Relaxed structures: Fm-3m PbSe(110) on R3m GeTe(11-20)

3 cells of PbSe(110) on 3 of GeTe(11-20), with [1-1-2] along [1-102]; the film is strained by +1.0% and −3.9% in the plane and +2.5% along its normal. The learned potential PET-MAD placed the film on the substrate, for up to three pairs of terminations. DFT then relaxed up to 6 Å on each side of the interface, with the rest of the substrate held and the rest of the film rigid, and the same atoms of each slab alone.

The interface (33 Ge, 33 Pb, 33 Se and 33 Te atoms), relaxed in r2SCAN+rVV10:
132
Lattice="4.6005 6.0019 0 -8.358 6.0019 0 0 0 60.48" pbc="T T F"
Te -0.215 2.761 7.264
Te -4.253 8.762 7.264
Te 0.066 8.762 7.264
Ge -4.338 6.07 7.534
Ge -0.019 6.07 7.534
Ge 4.301 6.07 7.534
Ge -2.24 2.937 9.145
Ge 2.08 2.937 9.145
Ge -1.959 8.939 9.145
Te -6.555 5.783 9.338
Te -2.236 5.783 9.338
Te 2.084 5.783 9.338
Te -0.178 2.795 11.531
Te -4.216 8.796 11.531
Te 0.103 8.796 11.531
Ge -0.087 0.078 11.61
Ge -4.125 6.08 11.61
Ge 0.194 6.08 11.61
Ge -2.038 2.988 13.594
Ge 2.281 2.988 13.594
Te -6.506 5.795 13.594
Te -2.186 5.795 13.594
Te 2.133 5.795 13.594
Ge -1.757 8.99 13.594
Te -0.167 2.794 15.683
Ge -4.057 5.989 15.683
Ge 0.262 5.989 15.683
Ge 4.582 5.989 15.683
Te -4.206 8.796 15.683
Te 0.114 8.796 15.683
Ge -2.038 2.988 17.771
Ge 2.281 2.988 17.771
Te -6.506 5.795 17.771
Te -2.186 5.795 17.771
Te 2.133 5.795 17.771
Ge -1.757 8.99 17.771
Te -0.167 2.794 19.859
Ge -4.057 5.989 19.859
Ge 0.262 5.989 19.859
Ge 4.582 5.989 19.859
Te -4.206 8.796 19.859
Te 0.114 8.796 19.859
Ge -2.038 2.988 21.948
Ge 2.281 2.988 21.948
Te -6.506 5.795 21.948
Te -2.186 5.795 21.948
Te 2.133 5.795 21.948
Ge -1.757 8.99 21.948
Ge -4.112 6.083 23.945
Ge -0.057 0.062 23.96
Te -0.145 2.779 23.969
Ge 0.206 6.049 23.982
Te -4.21 8.792 24.014
Te 0.079 8.803 24.022
Te 2.001 5.792 26.129
Ge -2.141 2.897 26.214
Te -2.209 5.793 26.199
Ge -1.894 8.985 26.21
Ge 1.995 2.967 26.269
Te -6.5 5.797 26.361
Ge 0.035 6.091 28.014
Ge -4.264 6.154 28.027
Te 0.166 8.774 28.035
Te -0.185 2.799 28.134
Te -4.363 8.85 28.191
Ge 4.431 6.12 28.421
Se -7.684 6.183 30.836
Pb 1.8 5.054 30.983
Pb -4.864 7.163 31.085
Pb -3.869 3.173 31.23
Se -1.979 8.136 31.202
Se -0.883 4.248 31.284
Se -5.609 9.22 33.021
Pb -0.184 2.133 33.072
Se 1.559 7.083 33.073
Pb -2.705 10.158 33.075
Se -4.367 5.191 33.298
Pb -1.464 6.19 33.294
Pb -3.761 3.161 35.521
Se -0.71 4.123 35.507
Pb 2.117 5.154 35.534
Pb -5.06 7.146 35.532
Se -2.017 8.267 35.539
Se -7.865 6.192 35.557
Pb -0.149 2.178 37.676
Se -4.328 5.178 37.676
Pb -1.401 6.179 37.676
Se 1.525 7.179 37.676
Se -5.58 9.18 37.676
Pb -2.654 10.18 37.676
Pb -3.702 3.178 39.902
Se -0.775 4.178 39.902
Pb 2.151 5.178 39.902
Se -7.881 6.179 39.902
Pb -4.954 7.179 39.902
Se -2.028 8.18 39.902
Pb -0.149 2.178 42.127
Se -4.328 5.178 42.127
Pb -1.401 6.179 42.127
Se 1.525 7.179 42.127
Se -5.58 9.18 42.127
Pb -2.654 10.18 42.127
Pb -3.702 3.178 44.353
Se -0.775 4.178 44.353
Pb 2.151 5.178 44.353
Se -7.881 6.179 44.353
Pb -4.954 7.179 44.353
Se -2.028 8.18 44.353
Pb -0.149 2.178 46.579
Se -4.328 5.178 46.579
Pb -1.401 6.179 46.579
Se 1.525 7.179 46.579
Se -5.58 9.18 46.579
Pb -2.654 10.18 46.579
Pb -3.766 3.154 48.703
Se -0.716 4.198 48.701
Pb 2.087 5.155 48.703
Se -7.821 6.199 48.701
Pb -5.019 7.156 48.703
Se -1.968 8.2 48.701
Pb -0.185 2.161 51.173
Se -4.396 5.168 51.165
Pb -1.438 6.162 51.173
Se 1.457 7.169 51.165
Se -5.648 9.169 51.165
Pb -2.69 10.163 51.173
Pb -3.58 3.234 53.136
Pb 2.273 5.235 53.136
Pb -4.833 7.236 53.136
Se -0.912 4.125 53.163
Se -8.018 6.126 53.163
Se -2.165 8.126 53.163

The strained slab of Fm-3m PbSe(110) alone (33 Pb and 33 Se atoms), relaxed in r2SCAN+rVV10:
66
Lattice="4.6005 6.0019 0 -8.358 6.0019 0 0 0 35.84" pbc="T T F"
Se -0.749 4.192 6.89
Se -7.854 6.193 6.89
Se -2.001 8.194 6.89
Pb -3.934 3.07 6.96
Pb 1.919 5.071 6.959
Pb -5.187 7.072 6.96
Pb -0.227 2.149 8.882
Se -4.354 5.14 8.919
Pb -1.479 6.151 8.882
Se 1.499 7.141 8.919
Se -5.606 9.142 8.92
Pb -2.732 10.152 8.883
Se -0.728 4.192 11.34
Se -7.834 6.192 11.34
Se -1.981 8.194 11.34
Pb -3.817 3.115 11.356
Pb 2.036 5.116 11.356
Pb -5.069 7.116 11.356
Pb -0.167 2.157 13.473
Se -4.346 5.158 13.473
Pb -1.42 6.158 13.473
Se 1.507 7.159 13.473
Se -5.599 9.159 13.473
Pb -2.672 10.159 13.473
Pb -3.72 3.157 15.699
Se -0.793 4.158 15.699
Pb 2.133 5.158 15.699
Se -7.899 6.158 15.699
Pb -4.973 7.159 15.699
Se -2.046 8.159 15.699
Pb -0.167 2.157 17.925
Se -4.346 5.158 17.925
Pb -1.42 6.158 17.925
Se 1.507 7.159 17.925
Se -5.599 9.159 17.925
Pb -2.672 10.159 17.925
Pb -3.72 3.157 20.151
Se -0.793 4.158 20.151
Pb 2.133 5.158 20.151
Se -7.899 6.158 20.151
Pb -4.973 7.159 20.151
Se -2.046 8.159 20.151
Pb -0.167 2.157 22.377
Se -4.346 5.158 22.377
Pb -1.42 6.158 22.377
Se 1.507 7.159 22.377
Se -5.599 9.159 22.377
Pb -2.672 10.159 22.377
Pb -3.785 3.134 24.501
Se -0.734 4.178 24.499
Pb 2.068 5.135 24.501
Se -7.84 6.178 24.499
Pb -5.037 7.135 24.501
Se -1.987 8.179 24.499
Pb -0.203 2.14 26.971
Se -4.414 5.147 26.962
Pb -1.456 6.141 26.971
Se 1.439 7.148 26.962
Se -5.667 9.149 26.962
Pb -2.708 10.143 26.971
Pb -3.599 3.214 28.934
Pb 2.255 5.214 28.934
Pb -4.851 7.215 28.934
Se -0.93 4.104 28.96
Se -8.036 6.105 28.96
Se -2.183 8.106 28.96
